Relaxed structures from a DFT study of interstitial O at the I2 stacking fault on (0001) in Os (P63/mmc)

They can include metastable forms and reference structures, such as a clean host or a free molecule. Learned potentials proposed many of the starting structures, and made any amorphous part.

A guest at one site (OOs144), relaxed in r2SCAN:
145
Lattice="8.2144 -4.7426 0 0 9.4852 0 -1.3691 -0.7904 25.9871" pbc="T T T"
Os 6.845 -3.953 2.111
Os 2.738 -1.579 2.113
Os 5.476 -1.581 2.111
Os 1.369 0.79 2.114
Os 4.107 0.79 2.112
Os 6.844 0.79 2.112
Os 0.001 3.16 2.113
Os 2.737 3.161 2.112
Os 5.475 3.161 2.112
Os 1.369 5.533 2.111
Os 4.106 5.532 2.112
Os 0 7.904 2.111
Os 4.105 -2.369 4.264
Os 6.848 -2.371 4.264
Os 0 0 4.27
Os 2.739 -0.001 4.269
Os 5.477 0 4.27
Os 1.369 2.372 4.269
Os 4.108 2.372 4.269
Os 6.842 2.373 4.263
Os 0.001 4.74 4.264
Os 2.739 4.743 4.27
Os 5.476 4.739 4.263
Os 1.371 7.115 4.264
Os 6.841 -3.949 6.422
Os 2.739 -1.576 6.443
Os 5.479 -1.587 6.422
Os 1.371 0.792 6.43
Os 4.108 0.791 6.43
Os 6.854 0.793 6.423
Os 0.004 3.16 6.443
Os 2.739 3.162 6.43
Os 5.473 3.16 6.443
Os 1.365 5.538 6.422
Os 4.114 5.539 6.423
Os 0 7.899 6.422
Os -0.023 -0.014 8.546
Os 5.504 -0.015 8.547
Os 2.739 4.774 8.547
Os 4.114 -2.364 8.569
Os 6.85 -2.378 8.57
Os 2.739 0 8.58
Os 1.369 2.372 8.58
Os 4.11 2.373 8.579
Os 6.844 2.365 8.569
Os 0.01 4.745 8.569
Os 5.47 4.744 8.569
Os 1.366 7.121 8.57
Os 6.827 -3.987 10.741
Os 5.511 -1.579 10.742
Os 1.141 0.659 10.683
Os 4.332 0.66 10.68
Os 6.858 0.754 10.742
Os 5.461 3.153 10.749
Os 2.737 3.422 10.68
Os 1.389 5.562 10.742
Os 4.081 5.562 10.742
Os -0.04 7.906 10.741
Os 2.735 -1.567 10.751
Os 0.011 3.152 10.751
O 2.737 1.58 11.333
Os 5.479 -3.162 13.001
Os 1.385 -0.801 13.011
Os 4.095 -0.801 13.009
Os 6.87 -0.8 13.008
Os -0.001 1.6 13.011
Os 5.482 1.598 13.009
Os 1.354 3.947 13.009
Os 4.125 3.948 13.009
Os 6.825 3.94 13.009
Os 0.001 6.326 13.001
Os 2.742 6.35 13.008
Os 2.735 1.579 13.275
Os 4.105 -2.374 15.178
Os 6.842 -2.371 15.178
Os -0.007 -0.004 15.178
Os 2.736 -0.038 15.211
Os 5.479 -0.004 15.177
Os 1.336 2.388 15.211
Os 4.136 2.388 15.211
Os 6.844 2.373 15.177
Os -0.004 4.742 15.178
Os 2.736 4.747 15.177
Os 5.477 4.741 15.177
Os 1.368 7.11 15.178
Os 5.475 -3.163 17.321
Os 1.36 -0.795 17.324
Os 4.114 -0.794 17.326
Os 6.844 -0.791 17.321
Os -0.008 1.575 17.324
Os 2.737 1.58 17.338
Os 5.481 1.575 17.324
Os 1.37 3.96 17.326
Os 4.105 3.96 17.324
Os 6.845 3.952 17.321
Os -0.001 6.323 17.321
Os 2.737 6.322 17.321
Os 4.107 -2.372 19.486
Os 6.844 -2.371 19.486
Os -0.002 -0.001 19.491
Os 2.738 -0.003 19.485
Os 5.478 -0.001 19.491
Os 1.366 2.372 19.485
Os 4.109 2.372 19.486
Os 6.846 2.372 19.485
Os -0.001 4.743 19.486
Os 2.738 4.744 19.491
Os 5.478 4.743 19.485
Os 1.369 7.113 19.486
Os 5.477 -3.162 21.642
Os 1.369 -0.791 21.64
Os 4.108 -0.791 21.641
Os 6.846 -0.791 21.643
Os -0.001 1.581 21.64
Os 2.739 1.581 21.643
Os 5.477 1.581 21.639
Os 1.369 3.953 21.641
Os 4.108 3.952 21.639
Os 6.845 3.952 21.644
Os 0 6.324 21.642
Os 2.738 6.324 21.643
Os 4.107 -2.371 23.793
Os 6.845 -2.371 23.793
Os -0.001 -0.001 23.792
Os 2.738 0 23.789
Os 5.475 0 23.794
Os 1.369 2.371 23.789
Os 4.106 2.371 23.792
Os 6.845 2.372 23.793
Os 0 4.743 23.793
Os 2.738 4.742 23.794
Os 5.476 4.742 23.793
Os 1.369 7.113 23.793
Os 5.477 -3.162 25.947
Os 1.369 -0.79 25.946
Os 6.846 -0.791 25.947
Os 0.001 1.581 25.946
Os 5.475 1.581 25.947
Os 4.107 3.951 25.947
Os 0 6.325 25.947
Os 2.738 6.324 25.947
Os 4.106 -0.79 25.95
Os 2.738 1.581 25.951
Os 1.369 3.951 25.95
Os 6.846 3.952 25.951

A guest at one site (OOs144), relaxed in r2SCAN:
145
Lattice="8.2144 -4.7426 0 0 9.4852 0 -1.3691 -0.7904 25.9871" pbc="T T T"
Os 6.846 -3.954 2.112
Os 2.737 -1.581 2.113
Os 5.476 -1.581 2.112
Os 1.368 0.789 2.115
Os 4.106 0.789 2.112
Os 6.844 0.79 2.113
Os 0 3.16 2.113
Os 2.736 3.161 2.112
Os 5.477 3.162 2.114
Os 1.37 5.532 2.112
Os 4.106 5.532 2.113
Os -0.001 7.905 2.112
Os 4.107 -2.371 4.266
Os 6.845 -2.372 4.268
Os 0 0 4.27
Os 2.738 0 4.269
Os 5.476 0 4.269
Os 1.369 2.37 4.269
Os 4.106 2.37 4.268
Os 6.845 2.372 4.268
Os 0 4.742 4.266
Os 2.738 4.742 4.269
Os 5.477 4.741 4.268
Os 1.369 7.113 4.268
Os 6.85 -3.954 6.428
Os 2.741 -1.584 6.433
Os 5.479 -1.579 6.428
Os 1.367 0.789 6.427
Os 4.109 0.788 6.429
Os 6.843 0.791 6.427
Os -0.001 3.165 6.433
Os 2.737 3.164 6.429
Os 5.474 3.16 6.435
Os 1.373 5.533 6.428
Os 4.107 5.531 6.427
Os 0.001 7.908 6.428
Os 4.127 -2.383 8.559
Os 6.847 -2.37 8.566
Os 0.001 0 8.573
Os 2.741 0 8.564
Os 5.478 0.001 8.573
Os 1.37 2.373 8.564
Os 4.09 2.361 8.558
Os 6.847 2.371 8.565
Os 2.74 4.743 8.573
Os 5.477 4.743 8.565
Os 0.001 4.765 8.559
Os 1.372 7.114 8.566
Os 6.842 -3.956 10.735
Os 2.751 -1.587 10.71
Os 5.476 -1.571 10.727
Os 1.366 0.788 10.732
Os 4.112 0.775 10.728
Os 6.827 0.785 10.727
Os 0.002 3.175 10.71
Os 2.728 3.173 10.728
Os 5.47 3.158 10.709
Os 1.378 5.527 10.727
Os 4.093 5.519 10.727
Os -0.005 7.903 10.735
Os 1.61 -0.927 12.871
Os 0.003 1.858 12.871
Os 6.604 3.813 12.872
Os 5.494 -3.164 13.007
Os 4.134 -0.825 13.005
Os 6.869 -0.75 13.004
Os 2.73 1.576 13.009
Os 5.435 1.578 13.006
Os 4.085 3.917 13.006
Os 1.353 3.992 13.005
Os 0.007 6.34 13.007
Os 2.785 6.323 13.004
O -0.001 -0.001 13.474
Os 4.116 -2.379 15.173
Os 6.854 -2.376 15.173
Os 2.729 -0.009 15.173
Os 5.474 -0.001 15.161
Os 1.357 2.367 15.173
Os 4.094 2.363 15.174
Os 6.841 2.381 15.173
Os 2.736 4.741 15.161
Os 5.483 4.734 15.173
Os -0.002 4.753 15.173
Os 1.37 7.123 15.173
Os -0.002 -0.002 15.425
Os 5.47 -3.159 17.327
Os 4.105 -0.795 17.312
Os 6.848 -0.79 17.312
Os 2.743 1.583 17.327
Os 5.471 1.583 17.312
Os 4.107 3.946 17.312
Os 1.364 3.952 17.312
Os 0 6.315 17.327
Os 2.74 6.325 17.312
Os 1.4 -0.81 17.363
Os -0.001 1.617 17.363
Os 6.812 3.932 17.363
Os 4.108 -2.372 19.488
Os 6.838 -2.367 19.489
Os 0 0 19.496
Os 2.746 0.003 19.489
Os 5.476 -0.001 19.482
Os 1.376 2.376 19.489
Os 4.107 2.371 19.49
Os 6.843 2.362 19.488
Os 0 4.743 19.488
Os 2.738 4.742 19.482
Os 5.468 4.745 19.488
Os 1.369 7.105 19.489
Os 5.477 -3.162 21.649
Os 1.369 -0.791 21.641
Os 4.109 -0.79 21.644
Os 6.845 -0.79 21.643
Os 0 1.581 21.641
Os 2.738 1.58 21.648
Os 5.476 1.58 21.643
Os 1.37 3.953 21.644
Os 4.107 3.951 21.643
Os 6.845 3.952 21.642
Os 0 6.324 21.649
Os 2.739 6.322 21.643
Os 4.106 -2.371 23.795
Os 6.846 -2.371 23.794
Os -0.001 -0.001 23.805
Os 2.738 -0.001 23.795
Os 5.476 0 23.793
Os 1.368 2.371 23.795
Os 4.108 2.371 23.796
Os 6.844 2.372 23.794
Os 0 4.741 23.795
Os 2.738 4.742 23.793
Os 5.476 4.74 23.794
Os 1.37 7.113 23.794
Os 5.476 -3.161 25.949
Os 1.369 -0.791 25.948
Os 6.845 -0.79 25.949
Os 0 1.58 25.948
Os 2.739 1.581 25.949
Os 5.476 1.581 25.95
Os 4.107 3.951 25.95
Os 6.845 3.952 25.949
Os 0.001 6.323 25.949
Os 2.738 6.323 25.949
Os 4.108 -0.791 25.951
Os 1.37 3.952 25.951

A guest at one site (OOs144), relaxed in r2SCAN:
145
Lattice="8.2144 -4.7426 0 0 9.4852 0 -1.3691 -0.7904 25.9871" pbc="T T T"
Os 6.83 -3.944 2.093
Os 2.735 -1.598 2.093
Os 5.477 -1.583 2.1
Os 1.368 0.79 2.09
Os 4.119 0.799 2.093
Os 6.845 0.79 2.105
Os -0.016 3.167 2.093
Os 2.752 3.168 2.093
Os 5.473 3.16 2.099
Os 1.367 5.535 2.1
Os 4.106 5.532 2.105
Os 0 7.887 2.093
Os -0.059 -0.034 4.187
Os 2.795 -0.034 4.188
Os 1.368 2.437 4.188
Os 4.112 -2.367 4.269
Os 6.836 -2.367 4.262
Os 5.473 -0.008 4.268
Os 4.115 2.376 4.261
Os 6.839 2.375 4.269
Os 0.006 4.744 4.269
Os 2.73 4.743 4.268
Os 5.477 4.735 4.269
Os 1.368 7.104 4.262
Os 1.368 0.79 6.049
Os 6.852 -3.962 6.427
Os 2.743 -1.57 6.426
Os 5.48 -1.584 6.446
Os 4.101 0.781 6.427
Os 0.012 3.16 6.426
Os 2.727 3.161 6.427
Os 5.473 3.159 6.445
Os 1.369 5.537 6.446
Os -0.005 7.914 6.427
Os 6.844 0.791 6.452
Os 4.107 5.532 6.452
O 1.372 0.792 7.944
Os 4.112 -2.374 8.598
Os 6.86 -2.378 8.593
Os 5.483 -0.001 8.597
Os 4.097 2.365 8.594
Os 6.842 2.37 8.597
Os 0 4.748 8.598
Os 2.74 4.748 8.597
Os 5.474 4.74 8.597
Os 1.371 7.13 8.593
Os -0.151 -0.087 8.743
Os 2.891 -0.087 8.744
Os 1.37 2.547 8.744
Os 6.819 -3.915 10.799
Os 2.71 -1.621 10.797
Os 5.501 -1.6 10.787
Os 1.369 0.79 10.813
Os 4.122 0.829 10.8
Os 6.845 0.79 10.772
Os 5.444 3.143 10.787
Os -0.048 3.157 10.797
Os 2.779 3.155 10.8
Os 4.107 5.532 10.772
Os 1.365 5.564 10.787
Os 0.019 7.863 10.799
Os 5.46 -3.162 13.034
Os 1.368 -0.781 13.031
Os 4.117 -0.789 13.036
Os 6.838 -0.769 13.034
Os 0.008 1.575 13.031
Os 2.736 1.579 13.03
Os 5.497 1.579 13.034
Os 1.376 3.959 13.036
Os 4.116 3.971 13.034
Os 6.85 3.955 13.036
Os -0.008 6.309 13.034
Os 2.753 6.307 13.034
Os 4.106 -2.37 15.19
Os 6.843 -2.371 15.187
Os -0.002 -0.001 15.187
Os 2.738 -0.003 15.188
Os 5.473 -0.001 15.191
Os 1.367 2.372 15.188
Os 4.108 2.372 15.187
Os 6.844 2.372 15.191
Os 0 4.74 15.19
Os 2.736 4.74 15.191
Os 5.477 4.741 15.191
Os 1.369 7.112 15.187
Os 5.477 -3.162 17.318
Os 1.369 -0.792 17.318
Os 4.106 -0.791 17.325
Os 6.845 -0.792 17.321
Os -0.001 1.582 17.318
Os 2.738 1.581 17.317
Os 5.475 1.581 17.321
Os 1.368 3.951 17.325
Os 4.107 3.951 17.321
Os 6.846 3.952 17.322
Os 0.001 6.324 17.318
Os 2.737 6.323 17.321
Os 4.108 -2.372 19.481
Os 6.847 -2.372 19.484
Os 0 0 19.475
Os 2.738 0 19.48
Os 5.477 0 19.48
Os 1.369 2.371 19.48
Os 4.108 2.372 19.482
Os 6.846 2.372 19.482
Os 0 4.743 19.481
Os 2.738 4.743 19.48
Os 5.477 4.743 19.482
Os 1.369 7.115 19.484
Os 5.477 -3.162 21.633
Os 1.369 -0.79 21.636
Os 4.108 -0.79 21.633
Os 6.846 -0.79 21.633
Os 0.001 1.58 21.636
Os 2.738 1.581 21.633
Os 5.477 1.581 21.632
Os 1.37 3.952 21.633
Os 4.108 3.952 21.632
Os 6.847 3.953 21.637
Os 0.001 6.324 21.633
Os 2.739 6.323 21.633
Os 4.106 -2.371 23.779
Os 6.845 -2.37 23.782
Os 0 0 23.776
Os 2.738 -0.001 23.781
Os 5.476 0 23.78
Os 1.369 2.372 23.781
Os 4.108 2.372 23.779
Os 6.844 2.371 23.781
Os 0 4.741 23.779
Os 2.738 4.742 23.78
Os 5.475 4.741 23.781
Os 1.37 7.113 23.782
Os 5.475 -3.162 25.924
Os 1.371 -0.792 25.936
Os 4.109 -0.792 25.933
Os 6.845 -0.788 25.933
Os 0 1.583 25.936
Os 2.738 1.581 25.925
Os 5.474 1.579 25.933
Os 1.369 3.954 25.933
Os 4.105 3.951 25.933
Os 6.843 3.95 25.937
Os 0 6.322 25.924
Os 2.74 6.322 25.933

A guest at one site (OOs144), relaxed in r2SCAN:
145
Lattice="8.2144 -4.7426 0 0 9.4852 0 -1.3691 -0.7904 25.9871" pbc="T T T"
Os 4.107 2.371 0.338
Os 6.851 -3.956 2.124
Os 2.744 -1.584 2.125
Os 5.469 -1.584 2.124
Os 1.361 0.786 2.132
Os 6.852 0.786 2.131
Os 0 3.169 2.125
Os 1.363 5.529 2.124
Os 4.106 5.541 2.131
Os -0.001 7.912 2.124
Os 4.107 0.727 2.203
Os 2.683 3.193 2.203
Os 5.531 3.194 2.203
Os 4.107 -2.373 4.294
Os 6.845 -2.372 4.288
Os 0.001 0.001 4.296
Os 2.723 -0.006 4.301
Os 5.49 -0.006 4.301
Os 1.356 2.362 4.301
Os 4.107 2.371 4.305
Os 6.858 2.362 4.301
Os -0.002 4.744 4.294
Os 2.74 4.758 4.301
Os 5.474 4.758 4.301
Os 1.368 7.114 4.288
Os 6.848 -3.95 6.46
Os 2.739 -1.583 6.46
Os 5.477 -1.583 6.46
Os 1.369 0.791 6.468
Os 4.108 0.788 6.457
Os 6.847 0.79 6.468
Os -0.001 3.164 6.46
Os 2.736 3.163 6.457
Os 5.479 3.164 6.457
Os 1.367 5.535 6.46
Os 4.108 5.535 6.468
Os 0.003 7.906 6.46
Os 4.108 -2.369 8.595
Os 6.846 -2.371 8.592
Os -0.001 0 8.595
Os 2.739 0 8.592
Os 5.476 0 8.593
Os 1.369 2.373 8.592
Os 4.108 2.372 8.594
Os 6.847 2.373 8.593
Os 0.002 4.742 8.595
Os 2.738 4.743 8.593
Os 5.478 4.744 8.593
Os 1.37 7.115 8.592
Os 6.842 -3.951 10.747
Os 2.732 -1.585 10.749
Os 5.477 -1.586 10.747
Os 1.366 0.789 10.747
Os 4.103 0.794 10.74
Os 6.841 0.788 10.746
Os -0.007 3.159 10.749
Os 2.739 3.157 10.74
Os 5.469 3.158 10.742
Os 1.365 5.537 10.747
Os 4.103 5.531 10.746
Os -0.001 7.901 10.747
Os 5.479 -3.16 12.992
Os 1.373 -0.786 12.994
Os 4.109 -0.789 12.995
Os 6.85 -0.788 12.99
Os 0.006 1.583 12.994
Os 2.74 1.582 12.989
Os 5.48 1.583 12.993
Os 1.371 3.954 12.995
Os 4.11 3.954 12.993
Os 6.847 3.954 12.991
Os 0.003 6.326 12.992
Os 2.742 6.327 12.99
Os 4.107 -2.371 15.143
Os 6.844 -2.372 15.144
Os -0.001 0 15.146
Os 2.737 0 15.146
Os 5.475 0 15.146
Os 1.369 2.371 15.146
Os 4.105 2.37 15.145
Os 6.843 2.371 15.143
Os -0.001 4.742 15.143
Os 2.737 4.741 15.146
Os 5.475 4.742 15.143
Os 1.367 7.113 15.144
Os 5.475 -3.162 17.279
Os 1.37 -0.791 17.278
Os 4.104 -0.791 17.279
Os 6.847 -0.792 17.274
Os 0 1.583 17.278
Os 2.737 1.581 17.276
Os 5.475 1.583 17.278
Os 1.366 3.95 17.279
Os 4.108 3.95 17.278
Os 6.841 3.95 17.274
Os -0.001 6.323 17.279
Os 2.737 6.326 17.274
Os 4.107 -2.376 19.44
Os 6.841 -2.369 19.441
Os -0.002 -0.001 19.428
Os 2.738 -0.006 19.448
Os 5.477 -0.001 19.429
Os 1.364 2.375 19.448
Os 4.113 2.375 19.449
Os 6.85 2.374 19.44
Os -0.004 4.746 19.44
Os 2.738 4.744 19.429
Os 5.48 4.746 19.44
Os 1.369 7.109 19.441
Os 5.476 -3.162 21.612
Os 1.347 -0.807 21.582
Os 4.131 -0.806 21.583
Os 6.833 -0.783 21.591
Os -0.026 1.57 21.582
Os 2.738 1.581 21.582
Os 5.503 1.57 21.582
Os 1.367 3.981 21.583
Os 4.111 3.981 21.582
Os 6.857 3.959 21.591
Os 0 6.324 21.612
Os 2.738 6.31 21.591
Os 2.737 -0.184 23.647
Os 1.209 2.463 23.647
Os 4.268 2.464 23.647
Os 4.103 -2.376 23.774
Os 6.843 -2.365 23.776
Os 0.011 0.006 23.776
Os 5.465 0.007 23.777
Os 6.847 2.378 23.775
Os -0.006 4.742 23.774
Os 2.738 4.73 23.777
Os 5.483 4.741 23.775
Os 1.373 7.109 23.776
O 2.738 1.581 24.431
Os 5.477 -3.162 25.944
Os -1.363 -0.787 25.949
Os 6.841 -0.787 25.948
Os 0 6.324 25.944
Os 2.739 6.318 25.948
Os 1.377 -0.79 25.966
Os 4.099 -0.789 25.967
Os 0.004 1.588 25.966
Os 5.472 1.588 25.966
Os 1.366 3.944 25.967
Os 4.111 3.945 25.966

A guest at one site (OOs144), relaxed in r2SCAN:
145
Lattice="8.2144 -4.7426 0 0 9.4852 0 -1.3691 -0.7904 25.9871" pbc="T T T"
Os 2.737 -0.241 0.025
Os 1.159 2.491 0.025
Os 4.316 2.492 0.025
Os 6.847 -3.949 2.132
Os 5.47 -1.581 2.132
Os 1.363 0.787 2.127
Os 4.111 0.787 2.127
Os 6.841 0.794 2.131
Os 2.737 3.167 2.127
Os 1.366 5.528 2.132
Os 4.108 5.528 2.131
Os 0.003 7.905 2.132
Os 2.737 -1.609 2.157
Os -0.025 3.175 2.157
Os 5.499 3.175 2.157
Os 4.111 -2.374 4.294
Os 6.839 -2.375 4.294
Os 0 0.001 4.28
Os 2.737 -0.001 4.28
Os 5.474 0.001 4.28
Os 1.367 2.371 4.28
Os 4.107 2.371 4.28
Os 6.849 2.368 4.295
Os -0.001 4.748 4.294
Os 2.738 4.741 4.28
Os 5.475 4.748 4.295
Os 1.362 7.111 4.294
Os 6.849 -3.953 6.458
Os 2.737 -1.58 6.455
Os 5.475 -1.577 6.458
Os 1.369 0.791 6.454
Os 4.107 0.79 6.453
Os 6.842 0.79 6.458
Os 0 3.161 6.455
Os 2.738 3.162 6.453
Os 5.476 3.162 6.455
Os 1.371 5.531 6.458
Os 4.105 5.531 6.458
Os 0.001 7.908 6.458
Os 4.107 -2.371 8.592
Os 6.845 -2.37 8.592
Os 0.002 0.001 8.593
Os 2.739 0 8.592
Os 5.476 0.002 8.592
Os 1.369 2.372 8.592
Os 4.107 2.372 8.591
Os 6.846 2.372 8.592
Os 0 4.743 8.592
Os 2.739 4.742 8.592
Os 5.477 4.743 8.592
Os 1.37 7.114 8.592
Os 6.842 -3.953 10.748
Os 2.734 -1.581 10.745
Os 5.472 -1.583 10.748
Os 1.364 0.788 10.746
Os 4.104 0.789 10.747
Os 6.84 0.789 10.749
Os -0.002 3.159 10.745
Os 2.735 3.16 10.747
Os 5.471 3.159 10.746
Os 1.364 5.531 10.748
Os 4.103 5.53 10.749
Os -0.003 7.902 10.748
Os 5.48 -3.159 13
Os 1.372 -0.788 13.001
Os 4.11 -0.788 13
Os 6.848 -0.787 13
Os 0.003 1.583 13.001
Os 2.742 1.584 13.001
Os 5.481 1.584 12.999
Os 1.372 3.954 13
Os 4.112 3.955 12.999
Os 6.849 3.955 13
Os 0.004 6.326 13
Os 2.742 6.325 13
Os 4.107 -2.371 15.156
Os 6.845 -2.372 15.157
Os 0 0 15.156
Os 2.738 0 15.155
Os 5.476 0 15.156
Os 1.368 2.371 15.155
Os 4.106 2.371 15.158
Os 6.845 2.371 15.156
Os -0.001 4.742 15.156
Os 2.737 4.743 15.156
Os 5.476 4.742 15.156
Os 1.368 7.114 15.157
Os 5.475 -3.161 17.29
Os 1.369 -0.791 17.291
Os 4.107 -0.79 17.289
Os 6.844 -0.79 17.29
Os -0.001 1.582 17.291
Os 2.738 1.581 17.291
Os 5.477 1.582 17.29
Os 1.369 3.952 17.289
Os 4.108 3.953 17.29
Os 6.846 3.953 17.289
Os 0 6.323 17.29
Os 2.738 6.323 17.29
Os 4.107 -2.367 19.46
Os 6.845 -2.37 19.459
Os 0.001 0.001 19.457
Os 2.739 0.001 19.457
Os 5.475 0.001 19.46
Os 1.37 2.372 19.457
Os 4.109 2.373 19.459
Os 6.848 2.376 19.46
Os 0.003 4.741 19.46
Os 2.738 4.741 19.46
Os 5.481 4.743 19.46
Os 1.37 7.114 19.459
Os 5.472 -3.158 21.614
Os 1.37 -0.799 21.612
Os 4.109 -0.789 21.622
Os 6.841 -0.786 21.614
Os -0.007 1.586 21.612
Os 2.747 1.586 21.612
Os 5.482 1.584 21.613
Os 1.37 3.953 21.622
Os 4.113 3.956 21.613
Os 6.846 3.953 21.622
Os 0.001 6.319 21.614
Os 2.74 6.318 21.614
Os -0.047 -0.027 23.717
Os 2.785 -0.026 23.715
Os 1.37 2.425 23.715
Os 4.102 -2.371 23.772
Os 6.827 -2.361 23.752
Os 5.474 0.005 23.772
Os 4.125 2.382 23.752
Os 6.85 2.371 23.771
Os -0.003 4.739 23.772
Os 2.741 4.739 23.772
Os 5.478 4.748 23.771
Os 1.369 7.094 23.752
O 1.368 0.79 25.423
Os 5.46 -3.143 25.949
Os 6.82 -0.786 25.948
Os 5.492 1.6 25.948
Os 4.132 3.957 25.948
Os 0.008 6.3 25.949
Os 2.729 6.3 25.948
Os 4.113 -0.794 25.954
Os 6.838 3.948 25.955
Os 1.368 3.959 25.954
